Relaxed structures from a DFT study of an O vacancy near the interface of monoclinic HfO2(001) on amorphous SiO2

They can include metastable forms and reference structures, such as a clean host or a free molecule. Learned potentials proposed many of the starting structures, and made any amorphous part.

A reaction's end (HHf50O177Si39, charge +1), relaxed in r2SCAN:
267
Lattice="11.4649 0 0 0.1224 11.5557 0 0 0 26.6217" pbc="T T T"
O 0.532 4.078 0.045
O 10.484 1.836 0.096
O 2.883 8.64 0.083
O 7.937 8.842 0.117
O 3.441 11.315 0.087
O 1.179 6.73 0.203
O 6.132 4.16 0.295
O 2.776 2.289 0.509
O 9.646 5.291 0.54
O 0.589 9.305 0.502
O 7.446 0.249 0.624
O 5.472 7.007 0.744
Hf 5.672 11.4 0.673
Hf 3.56 6.779 0.925
Hf 9.997 9.015 0.968
Hf 0.775 2.23 1.208
Hf 7.745 4.494 1.224
Hf 9.12 0.786 1.392
Hf 4.711 3.19 1.373
Hf 2.401 10.093 1.54
Hf 0.135 5.582 1.574
Hf 6.826 7.991 1.676
O 1.184 0.308 1.772
O 8.293 2.688 1.799
O 3.603 4.905 1.752
O 5.847 9.725 1.89
O 10.635 7.355 2.005
O 5.467 1.45 2.363
O 10.126 10.69 2.4
O 0.912 3.768 2.538
O 7.747 6.162 2.462
O 3.285 8.349 2.565
O 10.81 1.747 2.734
O 8.614 8.668 2.729
O 6.287 4.027 2.816
O 1.661 6.268 2.839
O 3.849 10.964 2.776
O 3.537 2.852 3.228
O 10.331 5.116 3.236
O 8.14 0.558 3.288
O 1.242 9.731 3.273
O 5.884 7.575 3.499
Hf 0.331 11.554 3.643
Hf 7.133 2.292 3.667
Hf 2.618 4.617 3.692
Hf 9.496 6.965 3.702
Hf 4.83 9.345 3.739
Hf 3.968 1.051 4.016
Hf 10.864 3.352 4.137
Hf 1.77 7.931 4.124
Hf 8.664 10.302 4.09
Hf 6.315 5.685 4.165
O 1.931 0.789 4.407
O 8.855 3.039 4.491
O 4.317 5.386 4.489
O 6.651 10.028 4.456
O 11.225 7.552 4.574
O 5.859 1.306 5.033
O 10.545 10.544 5.048
O 1.307 3.634 5.103
O 8.218 5.922 5.117
O 3.646 8.241 5.165
O 11.143 1.465 5.335
O 4.365 10.72 5.348
O 6.595 3.769 5.375
O 2.06 6.075 5.438
O 8.945 8.379 5.384
O 3.587 2.048 5.904
O 1.361 8.97 5.927
O 8.277 11.283 5.942
O 10.501 4.377 5.962
O 5.96 6.576 6.069
Hf 1.584 1.738 6.275
Hf 8.488 4.041 6.313
Hf 10.851 8.618 6.337
Hf 6.275 10.95 6.289
Hf 3.928 6.353 6.381
Hf 9.906 0.411 6.698
Hf 5.311 2.735 6.696
Hf 3.106 9.654 6.736
Hf 0.77 5.063 6.787
Hf 7.704 7.341 6.781
O 2.13 11.445 7.038
O 8.958 2.223 7.122
O 6.697 9.1 7.094
O 4.38 4.532 7.164
O 11.31 6.856 7.253
O 6.207 1.043 7.658
O 1.652 3.362 7.724
O 10.876 10.271 7.652
O 8.575 5.63 7.773
O 4.002 7.954 7.78
O 0.094 1.3 7.948
O 4.779 10.514 7.935
O 7.009 3.607 7.967
O 9.344 8.183 8.05
O 2.452 5.911 8.07
O 8.849 0.089 8.541
O 4.284 2.43 8.546
O 2.005 9.303 8.515
O 11.125 4.711 8.638
O 6.676 7.02 8.724
Hf 7.907 1.85 8.893
Hf 5.671 8.796 8.94
Hf 1.083 11.123 8.87
Hf 3.328 4.196 8.979
Hf 10.23 6.522 9.074
Hf 4.699 0.588 9.281
Hf 7.09 5.141 9.337
Hf 0.152 2.896 9.37
Hf 2.495 7.572 9.441
Hf 9.391 9.83 9.355
O 2.699 0.256 9.665
O 7.392 9.572 9.686
O 9.613 2.472 9.864
O 5.118 4.925 9.911
O 0.536 7.103 9.919
O 11.275 10.128 10.215
O 6.588 0.824 10.259
O 2.004 3.179 10.314
O 4.439 7.702 10.422
O 0.444 1 10.545
O 7.306 3.3 10.527
O 8.822 5.468 10.486
O 5.13 10.213 10.514
O 2.824 5.579 10.676
O 9.72 7.929 10.748
O 4.309 1.62 11.068
O 2.129 8.83 11.118
O 8.969 10.913 11.161
O 11.216 3.895 11.26
Hf 2.305 1.198 11.529
Hf 9.185 3.613 11.601
Hf 7.056 10.429 11.59
Hf 4.581 5.913 11.668
H 6.642 6.101 11.671
Hf 0.149 8.268 11.709
Hf 6.116 2.178 11.794
Hf 10.752 11.527 11.841
Hf 3.872 9.455 11.925
Hf 1.517 4.563 12.058
O 7.425 8.632 12.237
O 3.039 11.133 12.347
Hf 8.517 7.021 12.374
O 4.991 3.861 12.5
O 1.447 6.868 12.591
O 11.002 9.826 12.72
O 9.629 1.666 12.781
O 7.21 0.656 12.872
O 2.531 2.875 12.85
O 7.597 3.066 13.042
O 3.988 7.677 13.021
O 0.707 0.654 13.133
O 9.333 4.951 13.095
O 5.477 10.482 13.094
O 10.493 7.07 13.185
O 3.246 5.38 13.302
O 4.78 1.576 13.599
Si 8.242 1.696 13.648
Si 3.99 3.075 13.556
Si 2.681 6.879 13.632
O 0.45 4.758 13.682
Si 10.571 5.574 13.97
Si 5.043 0.026 14.25
O 8.11 6.974 14.339
O 1.598 9.825 14.271
Si 0.848 11.303 14.468
O 10.796 11.068 15.043
O 3.862 3.483 15.066
O 2.267 7.408 15.101
O 3.938 10.997 15.081
O 8.202 1.676 15.268
O 6.149 0.24 15.391
O 8.939 9.178 15.517
O 10.38 5.386 15.56
Si 1.584 8.815 15.559
O 1.553 0.434 15.698
Si 8.239 7.713 15.757
O 11.493 8.676 15.95
Si 10.331 9.826 15.997
Si 6.891 1.387 16.241
Si 2.917 11.13 16.315
O 5.996 2.742 16.413
O 6.771 7.86 16.391
Si 4.602 3.587 16.49
O 4.774 5.171 16.737
O 2.421 9.617 16.703
O 9.07 6.979 16.97
Si 10.264 5.897 17.095
O 3.542 2.992 17.541
O 10.207 10.385 17.488
O 3.452 0.343 17.557
O 0.191 6.583 17.551
O 4.585 7.717 17.645
O 7.204 0.791 17.707
Si 6.098 8.321 17.774
Si 4.223 6.152 17.913
O 6.34 9.907 17.852
O 2.646 5.991 18.12
O 10.006 4.749 18.248
Si 3.093 1.7 18.386
O 1.515 1.691 18.694
Si 7.033 11.086 18.72
Si 1.231 6.389 18.769
Si 10.063 10.608 19.071
O 5.021 5.649 19.225
O 6.678 7.695 19.168
O 8.468 10.7 19.385
O 10.742 0.392 19.465
O 1.373 7.749 19.61
O 3.987 1.738 19.712
Si 10.725 4.414 19.702
O 0.669 5.215 19.726
Si 0.394 1.485 19.854
O 10.765 9.387 19.878
O 5.933 11.372 19.865
O 11.038 2.861 19.966
Si 6.17 6.431 20.043
O 7.416 5.463 20.331
Si 0.745 8.941 20.477
O 1.821 10.163 20.45
Si 4.829 0.785 20.699
O 9.824 4.875 20.966
O 1.191 1.034 21.215
O 5.867 1.7 21.519
O 5.475 6.817 21.468
O 3.683 0.005 21.577
Si 8.348 5.017 21.575
Si 2.198 11.263 21.596
O 5.235 4.186 21.967
O 0.555 8.495 22.029
O 7.765 3.594 22.157
Si 6.263 2.998 22.372
Si 5.038 5.69 22.547
O 8.302 6.183 22.725
O 1.706 10.622 23.028
O 3.542 5.813 23.083
Si 0.746 9.333 23.399
O 6.062 2.482 23.906
O 5.99 5.815 23.853
Si 7.381 6.586 24.012
O 10.773 9.794 23.957
O 10.122 0.689 24.322
O 7.104 8.15 24.274
O 11.24 2.975 24.405
O 1.694 4.697 24.351
Si 3.213 5.171 24.541
O 8.273 10.401 24.5
O 3.529 1.419 24.581
O 1.338 8.396 24.581
O 10.688 5.486 24.757
Si 9.803 10.754 24.797
Si 4.803 2.425 24.894
O 4.119 3.878 24.934
Si 0.324 4.353 25.055
Si 11.085 1.603 25.195
O 8.12 6.006 25.346
Si 7.267 9.404 25.297
O 1.12 1.062 25.671
O 3.455 6.222 25.69
O 5.934 10.189 25.72
Si 9.673 6.201 25.784
Si 2.755 1.084 25.968
O 10.13 7.712 26.009
Si 1.384 8.211 26.179
O 5.21 1.821 26.367
O 9.97 10.763 26.42

A reaction's end (HHf50O177Si39, charge +1), relaxed in r2SCAN:
267
Lattice="11.4649 0 0 0.1224 11.5557 0 0 0 26.6217" pbc="T T T"
O 0.532 4.084 0.048
O 10.485 1.841 0.101
O 2.88 8.648 0.085
O 7.937 8.844 0.115
O 3.443 11.324 0.091
O 1.177 6.736 0.207
O 6.138 4.165 0.302
O 2.776 2.298 0.512
O 9.643 5.298 0.536
O 0.586 9.312 0.508
O 7.447 0.26 0.62
O 5.465 7.017 0.746
Hf 5.675 11.406 0.673
Hf 3.554 6.785 0.929
Hf 9.994 9.02 0.971
Hf 0.775 2.238 1.215
Hf 7.749 4.498 1.235
Hf 9.119 0.791 1.396
Hf 4.714 3.195 1.378
Hf 2.401 10.1 1.543
Hf 0.13 5.587 1.577
Hf 6.822 7.997 1.676
O 1.183 0.316 1.777
O 8.299 2.694 1.81
O 3.603 4.909 1.753
O 5.85 9.736 1.894
O 10.63 7.36 2.009
O 5.466 1.455 2.367
O 10.124 10.696 2.403
O 0.906 3.777 2.542
O 7.745 6.17 2.467
O 3.283 8.357 2.566
O 10.808 1.753 2.741
O 8.611 8.674 2.731
O 6.289 4.031 2.823
O 1.662 6.276 2.834
O 3.847 10.97 2.783
O 3.533 2.857 3.23
O 10.322 5.12 3.237
O 8.132 0.561 3.286
O 1.239 9.738 3.273
O 5.879 7.582 3.494
Hf 0.207 0.005 3.647
Hf 7.135 2.299 3.678
Hf 2.615 4.624 3.691
Hf 9.492 6.973 3.708
Hf 4.829 9.353 3.743
Hf 3.969 1.06 4.023
Hf 10.853 3.358 4.147
Hf 1.767 7.937 4.122
Hf 8.662 10.308 4.094
Hf 6.314 5.694 4.167
O 1.93 0.791 4.413
O 8.848 3.041 4.512
O 4.316 5.395 4.484
O 6.65 10.026 4.47
O 11.222 7.56 4.574
O 5.86 1.317 5.041
O 1.301 3.639 5.104
O 8.215 5.929 5.126
O 10.542 10.551 5.053
O 3.641 8.25 5.164
O 11.141 1.468 5.343
O 6.591 3.788 5.386
O 2.056 6.081 5.427
O 8.944 8.387 5.39
O 4.367 10.726 5.355
O 3.587 2.054 5.907
O 1.357 8.98 5.926
O 8.275 11.308 5.935
O 10.492 4.385 5.968
O 5.954 6.605 6.058
Hf 1.587 1.742 6.278
Hf 8.473 4.06 6.341
Hf 10.849 8.625 6.339
Hf 6.275 10.962 6.295
Hf 3.924 6.362 6.373
Hf 9.902 0.417 6.703
Hf 5.314 2.755 6.708
Hf 3.102 9.658 6.739
Hf 0.768 5.065 6.779
Hf 7.7 7.343 6.789
O 8.97 2.236 7.14
O 6.727 9.132 7.131
O 2.133 11.451 7.051
O 4.363 4.542 7.153
O 11.31 6.861 7.248
O 6.201 1.051 7.67
O 1.644 3.363 7.72
O 10.871 10.281 7.655
O 8.586 5.652 7.788
O 3.999 7.961 7.778
O 4.777 10.519 7.939
O 0.092 1.295 7.956
O 7.002 3.617 7.988
O 2.436 5.927 8.055
O 9.346 8.194 8.063
O 8.809 0.074 8.539
O 4.263 2.435 8.541
O 1.996 9.3 8.517
O 11.139 4.712 8.637
O 6.653 7.028 8.688
Hf 7.901 1.876 8.883
Hf 5.657 8.798 8.941
Hf 1.075 11.117 8.875
Hf 3.314 4.213 8.974
Hf 10.229 6.513 9.061
Hf 4.678 0.605 9.272
Hf 0.159 2.895 9.37
Hf 7.074 5.208 9.433
Hf 2.481 7.56 9.445
Hf 9.378 9.835 9.358
O 2.696 0.246 9.68
O 7.39 9.5 9.786
O 9.629 2.448 9.87
O 5.093 4.895 9.889
O 0.511 7.121 9.936
O 11.245 10.123 10.216
O 6.581 0.807 10.271
O 2.015 3.169 10.314
O 4.413 7.728 10.408
O 7.336 3.272 10.522
O 8.919 5.445 10.484
O 5.114 10.235 10.51
O 0.45 0.988 10.551
O 2.824 5.592 10.641
O 9.66 7.924 10.791
O 4.319 1.627 11.07
O 2.103 8.855 11.124
O 8.953 10.924 11.173
O 11.238 3.88 11.265
Hf 2.31 1.204 11.534
Hf 7.014 10.571 11.525
Hf 9.208 3.595 11.59
Hf 4.673 5.93 11.638
Hf 0.131 8.255 11.732
Hf 6.117 2.235 11.798
Hf 10.752 11.527 11.843
Hf 3.84 9.463 11.909
Hf 1.555 4.575 12.036
Hf 8.524 6.886 12.301
O 7.396 8.689 12.407
O 3.077 11.162 12.382
O 4.998 3.858 12.514
O 1.474 6.877 12.586
O 10.996 9.829 12.727
O 9.633 1.663 12.79
O 2.537 2.879 12.848
O 7.202 0.695 12.863
O 4.019 7.709 13.019
O 0.71 0.645 13.129
O 7.613 3.09 13.052
O 9.349 4.955 13.091
O 5.518 10.478 13.092
O 10.518 7.035 13.181
O 3.285 5.388 13.288
H 7.012 8.649 13.297
O 4.776 1.578 13.611
Si 3.987 3.082 13.564
Si 2.721 6.881 13.615
Si 8.245 1.718 13.653
O 0.487 4.738 13.671
Si 10.612 5.551 13.96
Si 5.048 0.03 14.244
O 8.06 6.999 14.28
O 1.613 9.816 14.259
Si 0.862 11.293 14.463
O 3.852 3.485 15.074
O 2.304 7.405 15.089
O 3.965 10.967 15.083
O 10.819 11.053 15.06
O 8.207 1.681 15.271
O 6.162 0.239 15.38
O 10.399 5.356 15.547
Si 1.605 8.802 15.545
O 8.963 9.144 15.482
O 1.58 0.431 15.68
Si 8.243 7.687 15.725
O 11.513 8.649 15.929
Si 10.348 9.794 15.986
Si 6.892 1.387 16.24
Si 2.933 11.121 16.308
O 5.995 2.74 16.409
O 6.781 7.876 16.366
Si 4.602 3.587 16.492
O 4.781 5.17 16.737
O 2.425 9.614 16.697
O 9.056 6.931 16.93
Si 10.265 5.867 17.079
O 3.462 0.342 17.549
O 3.548 2.994 17.548
O 10.196 10.319 17.486
O 0.173 6.577 17.551
O 4.594 7.717 17.625
O 7.202 0.789 17.705
Si 6.106 8.318 17.758
O 6.343 9.905 17.848
Si 4.219 6.156 17.905
O 2.639 6.003 18.101
O 10.004 4.723 18.233
Si 3.097 1.696 18.382
O 1.517 1.688 18.681
Si 7.034 11.083 18.718
Si 1.223 6.378 18.762
O 6.685 7.682 19.148
Si 10.063 10.587 19.063
O 5.005 5.657 19.225
O 10.752 0.374 19.422
O 8.469 10.698 19.381
O 1.357 7.73 19.617
O 3.984 1.73 19.711
Si 10.723 4.394 19.69
O 0.671 5.189 19.707
Si 0.394 1.47 19.835
O 10.759 9.38 19.895
O 5.936 11.369 19.864
O 11.029 2.84 19.957
Si 6.168 6.428 20.034
O 7.411 5.455 20.318
O 1.823 10.143 20.45
Si 0.74 8.927 20.485
Si 4.827 0.779 20.699
O 9.82 4.865 20.95
O 1.186 1.016 21.198
O 5.861 1.7 21.518
O 5.48 6.819 21.461
Si 8.345 5.013 21.563
Si 2.196 11.251 21.59
O 3.804 11.551 21.573
O 5.234 4.188 21.966
O 0.554 8.485 22.038
O 7.763 3.593 22.151
Si 6.26 2.998 22.37
Si 5.04 5.695 22.543
O 8.304 6.187 22.706
O 1.704 10.619 23.024
O 3.546 5.821 23.084
Si 0.743 9.332 23.402
O 5.997 5.822 23.845
O 6.062 2.483 23.904
Si 7.388 6.593 23.998
O 10.769 9.8 23.954
O 10.124 0.695 24.326
O 7.109 8.157 24.264
O 11.236 2.982 24.41
O 1.702 4.689 24.353
Si 3.217 5.177 24.543
O 8.272 10.409 24.501
O 3.528 1.429 24.584
O 1.335 8.401 24.587
O 10.699 5.497 24.758
Si 9.802 10.76 24.8
Si 4.806 2.432 24.896
O 4.131 3.889 24.934
Si 0.329 4.358 25.057
Si 11.085 1.61 25.2
O 8.13 6.014 25.328
Si 7.268 9.408 25.295
O 1.12 1.069 25.674
O 3.453 6.228 25.692
O 5.934 10.192 25.721
Si 9.677 6.209 25.781
Si 2.756 1.093 25.973
O 10.133 7.719 26.01
Si 1.38 8.218 26.185
O 5.212 1.829 26.37
O 9.969 10.767 26.422

A reaction's end (HHf50O177Si39, charge +1), relaxed in HSE06:
267
Lattice="11.4649 0 0 0.1224 11.5557 0 0 0 26.6217" pbc="T T T"
O 10.494 1.831 0.105
O 0.529 4.079 0.051
O 2.884 8.643 0.088
O 7.944 8.838 0.11
O 3.45 11.322 0.097
O 1.19 6.736 0.218
O 6.145 4.149 0.309
O 2.784 2.295 0.516
O 9.637 5.293 0.532
O 0.593 9.304 0.508
O 7.454 0.256 0.626
Hf 5.688 11.401 0.663
O 5.468 7.014 0.752
Hf 3.559 6.783 0.927
Hf 10.002 9.014 0.966
Hf 0.783 2.231 1.213
Hf 7.75 4.49 1.241
Hf 9.124 0.789 1.401
Hf 4.716 3.193 1.382
Hf 2.403 10.095 1.547
Hf 0.13 5.586 1.579
Hf 6.825 7.996 1.674
O 1.192 0.311 1.782
O 8.301 2.686 1.814
O 3.612 4.911 1.766
O 5.846 9.73 1.889
O 10.632 7.354 2.011
O 5.467 1.455 2.368
O 10.125 10.693 2.403
O 0.908 3.774 2.542
O 7.744 6.167 2.466
O 3.28 8.352 2.569
O 10.821 1.746 2.736
O 8.617 8.668 2.725
O 6.299 4.026 2.825
O 1.659 6.265 2.844
O 3.848 10.96 2.789
O 3.536 2.852 3.226
O 10.326 5.115 3.231
O 8.143 0.557 3.289
O 1.244 9.733 3.273
O 5.884 7.577 3.493
Hf 0.334 11.552 3.644
Hf 7.135 2.288 3.671
Hf 2.62 4.617 3.691
Hf 9.495 6.964 3.702
Hf 4.83 9.344 3.74
Hf 3.965 1.051 4.021
Hf 10.864 3.352 4.141
Hf 1.766 7.93 4.127
Hf 8.662 10.3 4.093
Hf 6.312 5.688 4.169
O 1.931 0.791 4.415
O 8.857 3.038 4.497
O 4.318 5.385 4.496
O 6.652 10.028 4.461
O 11.223 7.555 4.577
O 5.854 1.309 5.037
O 1.302 3.637 5.106
O 8.212 5.927 5.119
O 10.541 10.549 5.051
O 3.641 8.245 5.166
O 11.147 1.465 5.335
O 6.6 3.768 5.377
O 2.064 6.075 5.437
O 8.95 8.378 5.383
O 4.372 10.717 5.35
O 3.587 2.052 5.901
O 1.361 8.971 5.925
O 8.278 11.286 5.938
O 10.5 4.382 5.956
O 5.96 6.583 6.064
Hf 1.587 1.743 6.273
Hf 8.491 4.043 6.31
Hf 10.854 8.623 6.335
Hf 6.278 10.954 6.287
Hf 3.93 6.357 6.377
Hf 9.904 0.417 6.7
Hf 5.31 2.741 6.697
Hf 3.105 9.66 6.737
Hf 0.767 5.069 6.788
Hf 7.702 7.346 6.782
O 2.13 11.448 7.041
O 8.959 2.226 7.126
O 6.699 9.105 7.099
O 4.381 4.537 7.167
O 11.308 6.859 7.255
O 6.201 1.047 7.659
O 1.647 3.368 7.726
O 10.871 10.277 7.652
O 8.568 5.635 7.77
O 3.996 7.96 7.779
O 0.097 1.3 7.947
O 4.783 10.516 7.934
O 7.014 3.606 7.963
O 9.347 8.184 8.05
O 2.455 5.912 8.064
O 8.845 0.09 8.536
O 4.283 2.433 8.54
O 2.006 9.309 8.512
O 11.123 4.713 8.63
O 6.673 7.022 8.715
Hf 7.904 1.85 8.889
Hf 5.671 8.798 8.936
Hf 1.082 11.125 8.867
Hf 3.326 4.196 8.972
Hf 10.229 6.522 9.07
Hf 4.695 0.591 9.28
Hf 7.087 5.144 9.33
Hf 0.147 2.898 9.37
Hf 2.489 7.574 9.436
Hf 9.387 9.834 9.356
O 2.697 0.266 9.663
O 7.39 9.572 9.692
O 9.61 2.474 9.864
O 5.117 4.93 9.908
O 0.533 7.107 9.917
O 11.267 10.139 10.211
O 6.58 0.833 10.258
O 1.997 3.187 10.315
O 4.433 7.708 10.416
O 0.447 1.005 10.547
O 7.309 3.303 10.518
O 8.816 5.47 10.476
O 5.132 10.213 10.512
O 2.824 5.581 10.667
O 9.725 7.925 10.75
O 4.306 1.629 11.059
O 2.128 8.823 11.113
O 11.212 3.902 11.248
O 8.968 10.914 11.159
Hf 2.31 1.204 11.524
Hf 9.184 3.619 11.59
Hf 7.056 10.432 11.589
Hf 4.578 5.92 11.656
H 6.644 6.107 11.663
Hf 0.149 8.268 11.706
Hf 6.111 2.189 11.789
Hf 10.753 11.528 11.839
Hf 3.868 9.459 11.918
Hf 1.513 4.569 12.051
O 7.425 8.64 12.245
O 3.03 11.132 12.331
Hf 8.517 7.032 12.386
O 4.992 3.873 12.493
O 1.443 6.86 12.585
O 11.01 9.829 12.714
O 9.621 1.665 12.777
O 2.533 2.883 12.847
O 7.2 0.667 12.866
O 7.601 3.07 13.027
O 3.982 7.672 13.007
O 0.696 0.646 13.14
O 9.323 4.966 13.082
O 5.468 10.494 13.088
O 10.493 7.07 13.189
O 3.243 5.378 13.29
Si 3.989 3.096 13.548
O 4.782 1.595 13.583
Si 8.236 1.702 13.64
Si 2.679 6.875 13.621
O 0.438 4.755 13.668
Si 10.564 5.57 13.962
Si 5.041 0.048 14.235
O 8.11 6.977 14.347
O 1.598 9.821 14.271
Si 0.832 11.288 14.469
O 3.883 3.497 15.059
O 2.275 7.409 15.086
O 10.788 11.041 15.051
O 3.925 11.051 15.064
O 8.193 1.687 15.258
O 6.143 0.255 15.378
O 10.378 5.365 15.55
Si 1.602 8.815 15.556
O 8.961 9.145 15.557
O 1.525 0.416 15.706
Si 8.243 7.689 15.776
O 11.523 8.675 15.976
Si 10.347 9.807 16.022
Si 6.889 1.392 16.236
Si 2.909 11.137 16.303
O 5.996 2.744 16.425
O 6.779 7.856 16.409
Si 4.602 3.585 16.493
O 2.458 9.612 16.682
O 4.766 5.165 16.756
O 9.057 6.924 16.976
Si 10.259 5.854 17.089
O 3.535 2.979 17.526
O 0.179 6.548 17.547
O 10.228 10.369 17.509
O 3.427 0.34 17.557
O 4.588 7.71 17.65
O 7.204 0.781 17.692
Si 6.097 8.315 17.786
Si 4.214 6.151 17.925
O 6.338 9.899 17.869
O 2.637 6 18.132
O 10.012 4.703 18.238
Si 3.082 1.698 18.382
O 1.509 1.701 18.702
Si 7.035 11.087 18.717
Si 1.214 6.375 18.771
Si 10.064 10.609 19.085
O 5.005 5.651 19.237
O 6.67 7.688 19.178
O 8.469 10.708 19.381
O 10.741 0.393 19.467
O 1.33 7.736 19.61
O 3.981 1.732 19.702
Si 10.721 4.393 19.7
O 0.659 5.2 19.726
Si 0.396 1.478 19.862
O 10.752 9.398 19.913
O 5.944 11.387 19.862
O 11.04 2.85 19.993
Si 6.158 6.427 20.049
O 7.397 5.452 20.327
Si 0.731 8.929 20.49
O 1.821 10.136 20.455
Si 4.825 0.785 20.692
O 9.806 4.865 20.948
O 1.196 1.01 21.212
O 5.848 1.708 21.517
O 5.466 6.817 21.47
Si 8.336 5.009 21.563
Si 2.203 11.241 21.59
O 3.808 11.546 21.561
O 5.235 4.191 21.983
O 0.554 8.481 22.041
O 7.758 3.589 22.153
Si 6.257 2.996 22.373
Si 5.037 5.696 22.554
O 8.299 6.183 22.701
O 1.719 10.604 23.023
O 3.543 5.813 23.093
Si 0.753 9.326 23.403
O 5.995 5.837 23.849
O 6.061 2.473 23.904
Si 7.391 6.598 23.992
O 10.784 9.8 23.956
O 10.139 0.689 24.332
O 7.121 8.161 24.257
O 11.239 2.976 24.416
O 1.704 4.677 24.36
Si 3.217 5.165 24.547
O 8.287 10.404 24.496
O 3.531 1.422 24.589
O 1.339 8.398 24.591
O 10.704 5.488 24.762
Si 9.814 10.756 24.798
Si 4.806 2.425 24.895
O 4.132 3.879 24.932
Si 0.33 4.35 25.062
Si 11.094 1.605 25.206
O 8.138 6.019 25.316
Si 7.281 9.406 25.29
O 1.131 1.079 25.688
O 3.452 6.21 25.699
O 5.951 10.191 25.714
Si 9.68 6.201 25.779
Si 2.768 1.092 25.98
O 10.143 7.704 26.019
Si 1.386 8.212 26.187
O 5.206 1.822 26.369
O 9.974 10.757 26.419
